Relaxed structures from a DFT study of the coincidence interface of Rh(111) with Al-terminated α-Al2O3(0001)

They can include metastable forms and reference structures, such as a clean host or a free molecule. Learned potentials proposed many of the starting structures, and made any amorphous part.

A slab (Al32O48Rh49), relaxed in r2SCAN with the first 129 atoms held:
129
Lattice="8.0621 4.6547 0 -8.0621 4.6547 0 0 0 29.6298" pbc="T T F"
Rh -0.005 1.545 6.682
Rh 1.339 8.535 6.684
Rh -2.697 1.561 6.682
Rh -4.036 3.879 6.684
Rh -1.337 3.884 6.682
Rh 1.34 3.885 6.684
Rh 4.022 3.882 6.687
Rh 6.72 3.881 6.684
Rh -5.374 6.203 6.687
Rh -2.686 6.214 6.687
Rh 0 6.208 6.684
Rh 2.685 6.211 6.684
Rh -1.354 0.784 8.838
Rh 1.337 0.779 8.844
Rh -5.362 3.111 8.831
Rh -2.681 3.11 8.838
Rh -0.003 3.096 8.838
Rh 2.695 3.089 8.847
Rh 5.353 3.105 8.847
Rh -4.024 5.45 8.847
Rh -1.345 5.429 8.844
Rh 1.339 5.417 8.831
Rh 4.032 5.436 8.844
Rh -0.015 7.77 8.831
Rh -4.017 2.346 11.01
Rh -1.346 2.33 11.002
Rh 1.342 2.33 11
Rh 0.003 4.635 11.01
Rh -5.369 4.653 10.98
Rh -2.69 4.658 11
Rh 2.678 4.653 10.98
Rh 5.372 4.656 11
Rh 8.037 4.663 11.01
Rh -1.346 6.993 10.98
Rh 1.341 6.985 10.957
Rh 4.029 2.33 11.073
Rh -6.736 4.016 13.075
Rh -0.112 6.128 13.075
Rh 2.809 6.154 13.075
Rh -2.655 1.55 13.232
Rh -0.016 1.586 13.232
Rh 2.688 1.556 13.243
Rh -4.041 3.899 13.217
Rh -1.367 3.854 13.232
Rh 1.36 3.88 13.217
Rh 4.029 3.878 13.243
Rh -2.693 6.211 13.243
Rh -1.357 8.521 13.217
Rh 1.341 6.985 14.819
Al -0.019 0.03 15.473
Al -4.002 2.33 15.473
Al 4.029 2.33 15.502
Al -0.018 4.63 15.473
O 2.599 1.529 16.061
O 0.038 1.638 16.064
O 1.389 3.837 16.082
O -4.019 3.945 16.082
O -1.439 3.875 16.064
O 6.654 3.863 16.082
O 4.05 3.969 16.061
O -2.624 6.147 16.061
O 5.425 6.131 16.064
O 0.095 6.229 16.253
O 2.618 6.283 16.253
O 1.31 8.442 16.253
Al -1.346 2.33 16.983
Al 2.684 4.628 17.028
Al -5.351 4.671 17.028
Al -1.371 7 17.028
Al 1.338 2.328 17.232
Al -2.686 4.655 17.232
Al 5.372 4.662 17.232
Al 1.341 6.985 17.574
O -1.357 0.883 18.256
O -0.088 3.044 18.256
O -2.594 3.062 18.256
O -5.365 3.23 18.349
O 2.673 3.199 18.26
O -6.624 5.386 18.263
O -4.108 5.376 18.26
O 1.443 5.361 18.349
O 3.94 5.373 18.263
O -1.354 5.54 18.263
O -2.603 7.725 18.26
O -0.115 7.709 18.349
Al 4.029 2.33 19.132
Al -0.01 0.034 19.162
Al -4.002 2.321 19.162
Al -0.026 4.635 19.162
Al -1.346 2.33 19.571
Al 2.684 4.647 19.613
Al -5.368 4.662 19.613
Al -1.355 6.991 19.613
O -0.006 1.457 20.479
O -2.772 1.606 20.479
O 2.772 1.608 20.48
O -4.023 3.785 20.499
O 4.032 3.779 20.48
O -6.806 3.937 20.498
O -1.26 3.927 20.479
O 1.253 3.921 20.499
O 6.795 3.939 20.499
O -0.008 6.107 20.498
O -2.78 6.257 20.48
O 2.776 6.255 20.498
Al 1.34 2.329 21.497
Al -2.688 4.656 21.497
Al 5.373 4.659 21.497
Al 1.341 6.985 21.508
Al 4.029 2.33 21.741
Al -4.034 2.333 21.754
Al 0.001 4.656 21.754
Al 8.057 4.655 21.754
O 1.266 0.867 22.664
O 2.649 2.997 22.662
O 0.109 3.125 22.669
O -2.762 3.192 22.669
O 5.296 3.191 22.662
O -1.385 5.323 22.664
O 6.677 5.327 22.669
O -3.921 5.456 22.662
O 1.267 5.519 22.675
O 4.143 5.454 22.664
O 2.648 7.654 22.675
O 0.109 7.782 22.675
Al -1.346 2.33 22.881
Al -5.377 4.66 22.876
Al 2.687 4.656 22.876
Al -1.348 6.983 22.876

A slab (Al32O48Rh47), relaxed in r2SCAN with the first 127 atoms held:
127
Lattice="8.0621 4.6547 0 -8.0621 4.6547 0 0 0 29.6298" pbc="T T F"
Rh 0.051 1.583 7.227
Rh -6.669 3.91 7.231
Rh -2.637 1.583 7.226
Rh -3.98 3.907 7.226
Rh -1.293 3.908 7.231
Rh 1.396 3.907 7.226
Rh 4.081 3.907 7.231
Rh 6.767 3.919 7.241
Rh -5.315 6.228 7.241
Rh -2.634 6.237 7.227
Rh 0.048 6.238 7.226
Rh 2.726 6.228 7.236
Rh -1.292 0.805 9.383
Rh 1.386 0.802 9.393
Rh -5.32 3.135 9.387
Rh -2.639 3.131 9.385
Rh 0.044 3.136 9.385
Rh 2.736 3.132 9.393
Rh -3.981 5.461 9.384
Rh -1.294 5.454 9.386
Rh 1.39 5.457 9.381
Rh 4.084 5.462 9.387
Rh -2.644 7.78 9.394
Rh 0.047 7.786 9.393
Rh 1.377 2.359 11.531
Rh -5.32 4.686 11.536
Rh -2.616 4.665 11.55
Rh 2.732 4.688 11.531
Rh 5.428 4.686 11.527
Rh -1.3 6.996 11.541
Rh 1.394 7.005 11.522
Rh 0.037 0.03 11.568
Rh -3.977 2.359 11.567
Rh -1.3 2.383 11.553
Rh 0.033 4.675 11.576
Rh -3.987 7 11.569
Rh 2.654 1.54 13.714
Rh -2.567 1.574 13.701
Rh 0.016 1.699 13.716
Rh -6.598 3.873 13.729
Rh 1.438 3.867 13.712
Rh 6.687 3.862 13.715
Rh -3.943 3.974 13.705
Rh 4.088 3.987 13.729
Rh -2.55 6.139 13.721
Rh 2.66 6.194 13.717
Rh 0.042 6.298 13.712
Al -0.084 4.615 15.539
Al 0 0.015 15.631
Al -4.013 2.341 15.642
Al -4.023 6.984 15.631
O 2.585 1.547 16.128
O 0.033 1.665 16.119
O 1.376 3.82 16.1
O 6.622 3.863 16.127
O -3.994 3.991 16.122
O 4.065 3.981 16.123
O -2.613 6.127 16.115
O 5.45 6.128 16.129
O 2.596 6.202 16.124
O 0.034 6.274 16.1
O 1.408 8.46 16.124
O -1.459 3.868 16.188
Al 2.669 4.658 17.034
Al -1.333 6.975 17.043
Al -1.345 2.34 17.063
Al -5.374 4.662 17.053
Al 1.335 2.341 17.304
Al -2.676 4.651 17.318
Al 5.374 4.657 17.313
Al 1.341 6.977 17.295
O -1.348 0.877 18.297
O -0.082 3.041 18.316
O -2.604 3.052 18.317
O -5.381 3.208 18.293
O 2.679 3.21 18.284
O -6.63 5.387 18.291
O -4.116 5.379 18.296
O 1.432 5.385 18.291
O 3.94 5.377 18.293
O -1.35 5.544 18.31
O -2.599 7.711 18.29
O -0.083 7.703 18.285
Al 0.001 0 19.176
Al 4.028 2.332 19.175
Al -0.001 4.655 19.175
Al 4.025 6.981 19.183
Al -1.347 2.328 19.626
Al -5.376 4.656 19.619
Al 2.685 4.658 19.613
Al -1.347 6.98 19.617
O -0.003 1.451 20.51
O 2.77 1.604 20.502
O -4.036 3.781 20.511
O 4.028 3.781 20.501
O -6.806 3.929 20.503
O -1.26 3.93 20.512
O 1.258 3.932 20.506
O 6.803 3.927 20.503
O -0.001 6.109 20.507
O -2.777 6.258 20.507
O 2.771 6.256 20.506
O 5.286 6.255 20.513
Al 1.341 2.329 21.514
Al -2.69 4.656 21.518
Al 5.372 4.655 21.515
Al 1.341 6.983 21.515
Al -0.002 0.001 21.77
Al 4.028 2.328 21.768
Al -0.003 4.656 21.77
Al 4.029 6.982 21.774
O 1.268 0.863 22.683
O 2.647 2.995 22.682
O 0.111 3.125 22.685
O -2.764 3.191 22.688
O 5.298 3.191 22.681
O -1.384 5.324 22.686
O 6.678 5.322 22.685
O -3.921 5.453 22.684
O 1.266 5.519 22.685
O 4.14 5.45 22.685
O 2.646 7.65 22.686
O 0.11 7.78 22.683
Al -1.345 2.328 22.893
Al -5.377 4.655 22.894
Al 2.683 4.655 22.893
Al -1.346 6.984 22.892

A slab (Al32O48Rh48), relaxed in r2SCAN with the first 128 atoms held:
128
Lattice="8.0621 4.6547 0 -8.0621 4.6547 0 0 0 29.6298" pbc="T T F"
Rh 1.34 0.776 7.138
Rh 0 3.109 7.138
Rh -1.34 0.776 7.138
Rh -5.371 3.103 7.138
Rh -2.691 3.103 7.138
Rh 2.691 3.103 7.138
Rh 5.371 3.103 7.138
Rh -4.031 5.437 7.138
Rh -1.34 5.43 7.138
Rh 1.34 5.431 7.138
Rh 4.031 5.437 7.138
Rh 0 7.764 7.138
Rh 0 0.002 9.282
Rh -4.031 2.329 9.282
Rh -1.344 2.329 9.304
Rh 1.344 2.329 9.303
Rh 4.031 2.329 9.282
Rh -5.375 4.657 9.304
Rh -2.687 4.657 9.303
Rh 0 4.657 9.282
Rh 2.687 4.657 9.304
Rh 5.375 4.657 9.303
Rh -1.344 6.984 9.304
Rh 1.344 6.984 9.303
Rh 0.002 1.537 11.449
Rh -2.703 1.561 11.449
Rh 2.701 1.564 11.449
Rh -6.734 3.888 11.449
Rh -4.029 3.864 11.449
Rh -1.33 3.891 11.449
Rh 1.328 3.888 11.449
Rh 4.033 3.864 11.449
Rh 6.732 3.891 11.449
Rh -2.703 6.215 11.449
Rh 0.002 6.191 11.449
Rh 2.701 6.218 11.449
Rh -1.379 0.802 13.637
Rh -5.41 3.13 13.637
Rh -2.648 3.124 13.637
Rh -0.003 3.062 13.637
Rh 2.652 3.13 13.637
Rh -4.034 5.389 13.637
Rh 4.028 5.389 13.637
Rh -6.679 5.451 13.637
Rh -1.379 5.457 13.637
Rh 1.383 5.451 13.637
Rh -0.003 7.717 13.637
Rh -2.648 7.779 13.637
Al 0 0.002 15.634
Al -4.031 2.329 15.634
Al 4.031 2.329 15.634
Al 0 4.657 15.634
O -1.408 0.857 16.126
O -0.037 3.01 16.126
O -2.586 3.121 16.126
O -5.439 3.185 16.126
O 2.623 3.185 16.126
O -4.068 5.337 16.126
O 3.994 5.337 16.126
O -6.617 5.448 16.126
O 1.445 5.448 16.126
O -1.408 5.512 16.126
O -0.037 7.665 16.126
O -2.586 7.776 16.126
Al 1.344 2.329 17.047
Al -2.687 4.657 17.047
Al 5.375 4.657 17.047
Al 1.344 6.984 17.047
Al -1.344 2.329 17.306
Al -5.375 4.657 17.306
Al 2.687 4.657 17.306
Al -1.344 6.984 17.306
O 0.086 1.609 18.297
O 2.596 1.601 18.297
O 1.349 3.779 18.297
O -3.945 3.936 18.297
O -1.435 3.928 18.297
O 4.117 3.936 18.297
O 6.627 3.928 18.297
O -2.683 6.106 18.297
O 5.38 6.106 18.297
O 0.086 6.264 18.297
O 2.596 6.255 18.297
O 1.349 8.433 18.297
Al 0 0.002 19.178
Al -4.031 2.329 19.178
Al 4.031 2.329 19.178
Al 0 4.657 19.178
Al 1.344 2.329 19.618
Al -2.687 4.657 19.618
Al 5.375 4.657 19.618
Al 1.344 6.984 19.618
O -1.258 0.728 20.506
O 1.257 0.729 20.506
O -5.289 3.055 20.506
O -2.774 3.056 20.506
O 2.773 3.055 20.506
O 5.289 3.056 20.506
O 0.001 3.205 20.506
O -1.258 5.382 20.506
O 1.257 5.383 20.506
O -4.031 5.532 20.506
O 4.032 5.532 20.506
O 0.001 7.859 20.506
Al -1.344 2.329 21.515
Al -5.375 4.657 21.515
Al 2.687 4.657 21.515
Al -1.344 6.984 21.515
Al 0 0.002 21.77
Al -4.031 2.329 21.77
Al 4.031 2.329 21.77
Al 0 4.657 21.77
O -0.113 1.533 22.684
O -2.649 1.662 22.684
O -1.269 3.794 22.684
O -4.144 3.86 22.684
O 3.918 3.86 22.684
O -6.68 3.989 22.684
O 1.382 3.989 22.684
O -5.3 6.121 22.684
O 2.762 6.121 22.684
O -0.113 6.188 22.684
O -2.649 6.316 22.684
O -1.269 8.448 22.684
Al 1.344 2.329 22.892
Al -2.687 4.657 22.892
Al 5.375 4.657 22.892
Al 1.344 6.984 22.892

A slab (Al32O48Rh51), relaxed in r2SCAN with the first 131 atoms held:
131
Lattice="8.0621 4.6547 0 -8.0621 4.6547 0 0 0 29.6298" pbc="T T F"
Rh 0.008 1.544 6.394
Rh 1.337 8.529 6.394
Rh -4.021 3.874 6.397
Rh -1.344 3.886 6.397
Rh 1.336 3.87 6.387
Rh 4.043 3.872 6.387
Rh 6.721 3.886 6.394
Rh -5.374 6.206 6.394
Rh -2.693 6.198 6.397
Rh 0.002 6.204 6.394
Rh 2.687 6.216 6.387
Rh 5.375 6.204 6.394
Rh 1.345 0.781 8.548
Rh 0.004 3.103 8.538
Rh 2.69 3.101 8.535
Rh 5.373 3.103 8.538
Rh 1.344 5.427 8.535
Rh 4.032 5.43 8.535
Rh 6.714 5.425 8.548
Rh 0.007 7.753 8.548
Rh 2.689 7.752 8.538
Rh -2.697 3.099 8.556
Rh -4.027 5.439 8.556
Rh -1.335 5.421 8.556
Rh -1.342 2.325 10.697
Rh 1.337 2.324 10.718
Rh 4.04 2.337 10.725
Rh 0.007 4.64 10.725
Rh 5.381 4.647 10.718
Rh -5.374 4.653 10.697
Rh -2.686 4.653 10.727
Rh 2.689 4.653 10.697
Rh -1.342 6.981 10.697
Rh 1.348 6.987 10.718
Rh 4.019 6.982 10.725
Rh 0.001 9.307 10.716
Rh 0.083 1.503 12.911
Rh 2.702 1.668 12.934
Rh -3.964 3.822 12.912
Rh 1.329 3.87 12.924
Rh 4.046 3.867 12.924
Rh -1.328 3.962 12.912
Rh 6.719 3.971 12.911
Rh 0.097 6.134 12.934
Rh -2.767 6.175 12.912
Rh 2.691 6.222 12.924
Rh 5.267 6.157 12.934
Rh 1.264 8.484 12.911
Rh -1.333 2.327 14.771
Rh -5.376 4.644 14.771
Rh -1.349 6.987 14.771
Al 3.98 2.361 15.489
Al 0.058 4.68 15.489
Al 4.027 6.917 15.489
Al 0.001 9.307 15.461
O -1.327 0.85 16.305
O -2.627 3.061 16.29
O -0.066 3.074 16.289
O -5.364 3.174 16.289
O 2.646 3.153 16.259
O -6.659 5.377 16.305
O -4.094 5.398 16.29
O 1.41 5.439 16.259
O 4.009 5.367 16.259
O -1.337 5.5 16.29
O -2.628 7.711 16.289
O -0.073 7.731 16.305
Al 1.364 2.334 17.168
Al -2.686 4.653 17.169
Al 5.359 4.665 17.168
Al 1.343 6.959 17.168
Al 2.689 4.653 17.374
Al -1.337 2.326 17.59
Al -5.376 4.647 17.59
Al -1.346 6.985 17.59
O 1.352 3.766 18.432
O 4.125 3.939 18.432
O 2.589 6.253 18.432
O 0.105 1.606 18.461
O 2.588 1.592 18.474
O -3.927 3.931 18.457
O -1.441 3.939 18.457
O 6.619 3.939 18.461
O -2.691 6.088 18.457
O 5.39 6.096 18.474
O 0.088 6.27 18.474
O 1.342 8.413 18.461
Al 4.026 2.344 19.32
Al 0.02 4.649 19.32
Al 4.02 6.965 19.32
Al 0.001 9.307 19.341
Al 1.349 2.331 19.769
Al -2.686 4.653 19.782
Al 5.369 4.654 19.769
Al 1.347 6.974 19.769
O -2.771 3.049 20.662
O -5.287 3.052 20.655
O 2.777 3.055 20.658
O 0.001 3.201 20.655
O -6.804 5.38 20.664
O -1.255 5.381 20.662
O 1.261 5.375 20.658
O 6.805 5.378 20.664
O -4.032 5.528 20.662
O 4.028 5.528 20.658
O -2.772 7.706 20.655
O 0.002 7.855 20.664
Al -1.343 2.325 21.672
Al -5.374 4.653 21.672
Al 2.689 4.653 21.669
Al -1.342 6.98 21.672
Al -4.029 2.326 21.919
Al 0 4.654 21.919
Al -4.03 6.979 21.919
Al 0.001 9.307 21.928
O -0.111 1.53 22.841
O -2.649 1.657 22.839
O -1.267 3.79 22.837
O -4.142 3.855 22.837
O 3.92 3.855 22.835
O -6.678 3.985 22.841
O 1.382 3.985 22.835
O -5.299 6.119 22.839
O 2.763 6.118 22.835
O -0.11 6.183 22.839
O -2.649 6.313 22.837
O -1.269 8.444 22.841
Al 1.345 2.326 23.048
Al -2.686 4.653 23.045
Al 5.375 4.653 23.048
Al 1.345 6.979 23.048

A slab (Al32O48Rh52), relaxed in r2SCAN with the first 132 atoms held:
132
Lattice="8.0621 4.6547 0 -8.0621 4.6547 0 0 0 29.6298" pbc="T T F"
Rh 0.013 1.546 6.349
Rh 1.34 8.526 6.349
Rh 2.691 1.56 6.349
Rh -4.018 3.873 6.349
Rh -1.34 3.887 6.349
Rh 1.34 3.871 6.349
Rh 4.044 3.873 6.349
Rh 6.722 3.887 6.349
Rh -2.691 6.199 6.349
Rh 0.013 6.2 6.349
Rh 2.691 6.214 6.349
Rh 5.371 6.199 6.349
Rh 1.344 0.777 8.499
Rh -2.687 3.104 8.499
Rh 0.009 3.103 8.499
Rh 2.691 3.096 8.499
Rh 5.375 3.104 8.499
Rh -4.022 5.431 8.499
Rh -1.34 5.424 8.499
Rh 1.344 5.432 8.499
Rh 4.04 5.431 8.499
Rh 6.722 5.424 8.499
Rh 0.009 7.758 8.499
Rh 2.691 7.751 8.499
Rh -1.339 2.326 10.646
Rh -5.37 4.653 10.646
Rh 2.692 4.653 10.646
Rh -1.339 6.98 10.646
Rh -4.027 2.326 10.679
Rh 1.348 2.326 10.688
Rh -8.058 4.653 10.679
Rh -2.683 4.653 10.688
Rh 0.004 4.653 10.679
Rh 5.379 4.653 10.688
Rh -4.027 6.98 10.679
Rh 1.348 6.98 10.688
Rh 0.064 1.505 12.886
Rh 2.701 1.624 12.886
Rh -3.967 3.832 12.886
Rh 1.28 3.848 12.886
Rh 4.095 3.832 12.886
Rh -1.33 3.951 12.886
Rh 6.732 3.951 12.886
Rh -2.752 6.175 12.886
Rh 0.064 6.16 12.886
Rh 5.311 6.175 12.886
Rh 2.701 6.278 12.886
Rh 1.28 8.503 12.886
Rh -1.339 2.326 14.779
Rh -5.37 4.653 14.779
Rh 2.692 4.653 14.779
Rh -1.339 6.98 14.779
Al -4.027 2.326 15.446
Al -8.058 4.653 15.446
Al 0.004 4.653 15.446
Al -4.027 6.98 15.446
O -1.331 0.84 16.327
O -2.63 3.061 16.327
O -0.057 3.076 16.327
O -5.362 3.167 16.327
O 2.7 3.167 16.327
O -6.661 5.389 16.327
O -4.088 5.403 16.327
O 1.401 5.389 16.327
O 3.974 5.403 16.327
O -1.331 5.494 16.327
O -2.63 7.716 16.327
O -0.057 7.73 16.327
Al 1.348 2.326 17.196
Al -2.683 4.653 17.196
Al 5.379 4.653 17.196
Al 1.348 6.98 17.196
Al -1.339 2.326 17.596
Al -5.37 4.653 17.596
Al 2.692 4.653 17.596
Al -1.339 6.98 17.596
O 0.102 1.61 18.496
O 2.59 1.605 18.496
O 1.351 3.762 18.496
O -3.929 3.938 18.496
O -1.441 3.932 18.496
O 4.133 3.938 18.496
O 6.621 3.932 18.496
O -2.68 6.089 18.496
O 5.382 6.089 18.496
O 0.102 6.265 18.496
O 2.59 6.259 18.496
O 1.351 8.417 18.496
Al -4.027 2.326 19.364
Al -8.058 4.653 19.364
Al 0.004 4.653 19.364
Al -4.027 6.98 19.364
Al 1.348 2.326 19.809
Al -2.683 4.653 19.809
Al 5.379 4.653 19.809
Al 1.348 6.98 19.809
O -1.252 0.726 20.698
O -5.283 3.053 20.698
O -2.768 3.05 20.698
O 2.779 3.053 20.698
O 0.003 3.201 20.698
O -6.799 5.378 20.698
O -1.252 5.38 20.698
O 1.263 5.378 20.698
O -4.028 5.528 20.698
O 4.034 5.528 20.698
O -2.768 7.705 20.698
O 0.003 7.855 20.698
Al -1.339 2.326 21.71
Al -5.37 4.653 21.71
Al 2.692 4.653 21.71
Al -1.339 6.98 21.71
Al -4.027 2.326 21.96
Al -8.058 4.653 21.96
Al 0.004 4.653 21.96
Al -4.027 6.98 21.96
O -0.108 1.529 22.876
O -2.645 1.658 22.876
O -1.265 3.79 22.876
O -4.139 3.856 22.876
O 3.923 3.856 22.876
O -6.676 3.985 22.876
O 1.386 3.985 22.876
O -5.296 6.118 22.876
O 2.766 6.118 22.876
O -0.108 6.183 22.876
O -2.645 6.312 22.876
O -1.265 8.445 22.876
Al 1.348 2.326 23.086
Al -2.683 4.653 23.086
Al 5.379 4.653 23.086
Al 1.348 6.98 23.086

A slab (Al32O48Rh47), relaxed in r2SCAN with the first 127 atoms held:
127
Lattice="8.0621 4.6547 0 -8.0621 4.6547 0 0 0 29.6298" pbc="T T F"
Rh -2.64 1.581 7.188
Rh 6.755 3.899 7.194
Rh 0.049 1.578 7.184
Rh 2.736 1.579 7.188
Rh -6.67 3.909 7.183
Rh -3.982 3.909 7.185
Rh -1.287 3.899 7.199
Rh 1.395 3.908 7.185
Rh 4.077 3.909 7.184
Rh -2.637 6.232 7.184
Rh 0.048 6.233 7.188
Rh 2.734 6.245 7.198
Rh -1.292 0.806 9.345
Rh 1.39 0.802 9.342
Rh -5.325 3.131 9.34
Rh 0.048 3.132 9.341
Rh 2.735 3.125 9.343
Rh 5.419 3.128 9.338
Rh -3.989 5.461 9.342
Rh 4.076 5.457 9.35
Rh 0.05 7.788 9.344
Rh -2.648 3.127 9.351
Rh -1.297 5.458 9.35
Rh 1.385 5.451 9.351
Rh 0.052 0.03 11.524
Rh 1.413 2.336 11.508
Rh 4.062 2.346 11.533
Rh -3.996 2.356 11.525
Rh -1.291 2.357 11.493
Rh -5.333 4.709 11.511
Rh -2.656 4.685 11.489
Rh 0.042 4.671 11.526
Rh 2.729 4.667 11.498
Rh 5.423 4.676 11.479
Rh -1.302 7.014 11.488
Rh 1.395 7.012 11.484
Rh -2.568 1.544 13.686
Rh 0.087 1.646 13.661
Rh 1.479 3.811 13.677
Rh -6.599 3.9 13.657
Rh -1.379 3.866 13.67
Rh 6.69 3.866 13.673
Rh -4.016 4.026 13.673
Rh 4.072 3.97 13.669
Rh -2.594 6.193 13.669
Rh 2.655 6.188 13.671
Rh 0.056 6.314 13.685
Al 3.947 2.287 15.494
Al 0.018 0.012 15.598
Al -4.032 2.341 15.587
Al 0.007 4.655 15.587
O 2.571 1.539 16.142
O 0.037 1.662 16.079
O 1.418 3.799 16.07
O -1.446 3.873 16.084
O 4.065 3.945 16.056
O 6.627 3.874 16.079
O -3.998 3.991 16.075
O -2.656 6.146 16.056
O 5.438 6.132 16.079
O 2.59 6.19 16.082
O 0.034 6.307 16.079
O 1.418 8.454 16.085
Al -1.344 2.333 17.008
Al 2.698 4.647 16.998
Al -5.376 4.667 17.018
Al -1.362 6.985 16.989
Al 5.371 4.648 17.249
Al 1.355 2.322 17.273
Al -2.696 4.667 17.259
Al 1.342 6.983 17.268
O -1.35 0.879 18.247
O -2.599 3.059 18.246
O 1.432 5.382 18.244
O 3.947 5.374 18.24
O -1.353 5.536 18.239
O -2.599 7.711 18.246
O -0.091 7.703 18.248
O -0.085 3.05 18.25
O -5.379 3.204 18.252
O 2.681 3.216 18.264
O -6.635 5.379 18.272
O -4.113 5.368 18.27
Al 4.03 2.327 19.13
Al -0.003 4.658 19.13
Al 8.056 4.653 19.137
Al 4.031 6.98 19.131
Al -1.345 2.328 19.574
Al -5.378 4.654 19.581
Al 2.684 4.652 19.572
Al -1.346 6.984 19.567
O -0.005 1.453 20.466
O 2.771 1.601 20.466
O -4.034 3.777 20.465
O 4.03 3.781 20.461
O -1.261 3.93 20.457
O 1.254 3.929 20.462
O 6.802 3.928 20.46
O -0.003 6.107 20.455
O -2.773 6.258 20.46
O 2.772 6.254 20.457
O 5.287 6.256 20.458
O 1.255 8.581 20.467
Al 1.341 2.328 21.473
Al -2.69 4.655 21.469
Al 5.372 4.654 21.47
Al 1.341 6.981 21.47
Al -4.033 2.328 21.724
Al 4.028 2.328 21.725
Al -0.003 4.654 21.722
Al 8.06 4.654 21.729
O 1.267 0.863 22.643
O 2.647 2.996 22.641
O 0.11 3.125 22.639
O -2.763 3.19 22.637
O 5.297 3.191 22.64
O -1.384 5.322 22.636
O 6.677 5.321 22.64
O -3.92 5.451 22.639
O 1.267 5.518 22.636
O 4.142 5.452 22.638
O 2.647 7.648 22.639
O 0.109 7.776 22.64
Al -1.346 2.326 22.849
Al -5.376 4.654 22.847
Al 2.685 4.655 22.846
Al -1.348 6.981 22.847

A slab (Al32O48Rh49), relaxed in r2SCAN with the first 129 atoms held:
129
Lattice="8.0621 4.6547 0 -8.0621 4.6547 0 0 0 29.6298" pbc="T T F"
Rh -0.008 1.553 6.684
Rh -1.345 3.883 6.682
Rh -2.69 1.557 6.681
Rh 2.69 1.552 6.681
Rh -6.716 3.886 6.684
Rh -4.03 3.879 6.682
Rh 1.335 3.887 6.678
Rh 4.027 3.871 6.678
Rh -2.691 6.206 6.682
Rh -0.004 6.205 6.681
Rh 2.695 6.21 6.678
Rh -1.342 8.529 6.684
Rh 1.323 0.777 8.844
Rh -2.691 3.089 8.829
Rh 0.002 3.108 8.841
Rh 2.678 3.11 8.835
Rh 5.369 3.106 8.841
Rh -4.045 5.442 8.829
Rh -1.33 5.438 8.829
Rh 1.351 5.435 8.835
Rh 4.028 5.422 8.835
Rh 6.727 5.416 8.844
Rh 0.008 7.776 8.844
Rh 2.687 7.755 8.841
Rh -1.352 2.324 10.978
Rh 1.342 2.328 10.998
Rh 4.007 2.335 11.008
Rh -5.377 4.665 10.978
Rh -2.689 4.656 10.954
Rh 0.015 4.672 11.008
Rh 2.686 4.656 11
Rh 5.374 4.656 10.998
Rh -1.337 6.979 10.978
Rh 1.341 6.984 10.998
Rh 4.035 6.961 11.008
Rh -0.002 0.001 11.071
Rh -4.141 3.801 13.073
Rh -1.222 3.826 13.073
Rh -2.704 6.341 13.073
Rh -0.002 1.549 13.241
Rh -2.67 1.551 13.214
Rh -6.723 3.882 13.241
Rh 1.376 3.876 13.229
Rh 4.016 3.912 13.229
Rh 6.72 3.882 13.241
Rh -5.388 6.192 13.214
Rh -0.009 6.225 13.214
Rh 2.665 6.18 13.229
Rh -2.689 4.656 14.819
Al -0.002 0.001 15.502
Al 4.012 2.357 15.474
Al 0.031 4.657 15.474
Al 4.014 6.954 15.474
O 2.623 1.534 16.083
O 0.02 1.64 16.062
O 1.395 3.803 16.065
O 6.631 3.855 16.062
O 4.07 3.965 16.065
O 2.593 6.2 16.065
O 5.421 6.163 16.083
O 0.013 6.271 16.083
O 1.407 8.473 16.062
O -3.935 3.901 16.253
O -1.412 3.954 16.253
O -2.72 6.113 16.253
Al -1.346 2.299 17.029
Al -5.401 4.672 17.029
Al 2.686 4.656 16.985
Al -1.319 6.997 17.029
Al 1.342 2.333 17.233
Al 5.37 4.653 17.233
Al 1.346 6.982 17.233
Al -2.689 4.656 17.574
O -1.357 0.87 18.261
O -2.587 3.033 18.35
O -0.091 3.044 18.264
O -5.384 3.212 18.264
O 2.675 3.209 18.257
O -6.633 5.396 18.261
O -4.146 5.38 18.35
O 1.438 5.388 18.257
O 3.944 5.37 18.257
O -1.334 5.556 18.35
O -2.592 7.712 18.264
O -0.076 7.702 18.261
Al -0.002 0.001 19.134
Al 4.022 2.36 19.163
Al 0.029 4.647 19.163
Al 4.007 6.961 19.163
Al -1.346 2.318 19.615
Al -5.385 4.662 19.615
Al 2.686 4.656 19.573
Al -1.336 6.988 19.615
O 0.001 1.451 20.482
O 2.765 1.609 20.5
O -4.038 3.779 20.5
O 4.026 3.783 20.481
O -1.254 3.926 20.5
O 1.26 3.932 20.481
O 6.804 3.934 20.482
O 0.008 6.111 20.5
O 5.285 6.247 20.5
O -2.774 6.263 20.5
O 2.772 6.253 20.481
O 1.252 8.583 20.482
Al 1.342 2.33 21.499
Al -2.689 4.656 21.51
Al 5.372 4.655 21.499
Al 1.344 6.982 21.499
Al -0.002 0.001 21.743
Al -4.03 2.327 21.756
Al 4.027 2.327 21.756
Al -0.002 4.659 21.756
O 1.266 0.863 22.664
O 2.647 2.998 22.671
O 0.113 3.125 22.666
O -2.763 3.19 22.676
O 5.298 3.193 22.666
O -1.382 5.325 22.676
O 6.681 5.323 22.664
O -3.921 5.453 22.676
O 1.269 5.519 22.671
O 4.141 5.451 22.671
O 2.647 7.649 22.666
O 0.111 7.782 22.664
Al -1.343 2.327 22.877
Al -5.378 4.655 22.877
Al 2.686 4.656 22.882
Al -1.345 6.986 22.877
